Relaxed structures from a DFT study of CF4 adsorbed on bare amorphous InGaZnO4

They can include metastable forms and reference structures, such as a clean host or a free molecule. Learned potentials proposed many of the starting structures, and made any amorphous part.

A slab (CF4Ga12H6In12O51Zn12), relaxed in r2SCAN+rVV10 with the first 49 atoms held:
98
Lattice="10.829 0 0 0.3179 10.7511 0 0 0 28" pbc="T T F"
H 6.159 1.301 5.038
H 9.985 6.903 5
O 6.706 1.677 5.732
H 1.831 8.44 5.737
O 10.09 6.826 5.95
H 6.772 5.285 6.134
O 8.868 9.608 6.05
O 2.513 8.651 6.381
H 3.297 10.146 6.561
Zn 3.717 7.121 6.902
Zn 6.086 3.032 7.03
O 6.423 4.947 6.963
O 2.601 5.678 7.016
In 7.698 0.346 7.124
Zn 0.766 6.134 7.088
Ga 9.493 8.29 7.071
O 3.888 10.652 7.162
O 5.386 7.717 7.442
O 4.489 2.702 8.114
O 0.259 7.92 8.051
O 1.716 3.176 8.243
Zn 1.709 9.127 8.236
Ga 4.83 9.322 8.173
O 7.258 2.042 8.269
In 2.622 1.39 8.402
H 9.552 5.044 8.396
O 10.501 5.272 8.447
O 8.415 7.617 8.45
O 6.345 10.305 8.376
In 3.377 4.463 8.578
In 6.727 6.307 8.645
O 9.246 10.389 8.787
O 0.994 0.127 8.881
O 3.435 8.629 9.243
In 5.629 1.426 9.6
O 8.09 4.944 9.619
O 4.987 5.459 9.582
Ga 10.218 0.599 9.681
O 9.913 2.411 9.734
Zn 8.079 2.971 9.749
In 10.23 7.105 9.838
In 7.68 9.351 9.783
In 0.573 3.853 9.89
O 3.678 0.929 10.12
O 2.184 5.177 10.183
Zn 4.381 7.154 10.381
O 6.287 7.765 10.385
O 6.467 2.804 10.964
Zn 2.419 8.977 10.968
O 6.564 0.067 11.005
O 0.615 8.412 10.981
O 10.431 5.525 11.19
O 8.835 8.293 11.178
Zn 5.693 4.553 11.289
O 1.505 2.468 11.409
Ga 8.695 5.001 11.422
O 9.99 0.29 11.531
Ga 2.921 1.267 11.797
O 3.231 7.312 11.916
Ga 7.112 7.514 12.12
Ga 10.217 9.248 12.067
In 2.368 5.391 12.226
O 7.149 5.662 12.16
O 9.023 3.418 12.303
O 2.869 10.26 12.29
In 10.662 2.046 12.626
O 4.26 4.57 12.602
In 6.387 1.172 12.675
O 4.347 1.688 12.897
O 5.778 8.384 13.244
Zn 3.887 8.479 13.354
O 8.345 7.825 13.553
O 1.209 4.713 13.809
O 6.539 2.89 13.931
Ga 4.698 3.29 13.853
O 10.679 9.583 13.855
O 1.381 1.505 14.001
Ga 8.278 3.384 14.032
Zn 1.882 10.413 14.007
O 7.453 10.624 14.225
O 9.389 1.939 14.378
Zn 9.008 0.102 14.45
Ga 7.024 8.872 14.534
O 2.508 8.738 14.668
O 8.854 4.947 14.834
Zn 0.818 8.048 14.818
Ga 8.585 6.804 15.093
In 1.952 3.081 15.223
Ga 10.746 5.042 15.163
O 3.901 3.329 15.437
O 10.44 6.848 15.478
O 7.402 7.848 15.993
O 0.488 3.852 16.354
F 9.735 10.474 16.756
F 0.461 0.793 16.963
C 10.097 0.628 17.516
F 9.43 1.746 17.542
F 10.229 0.126 18.721
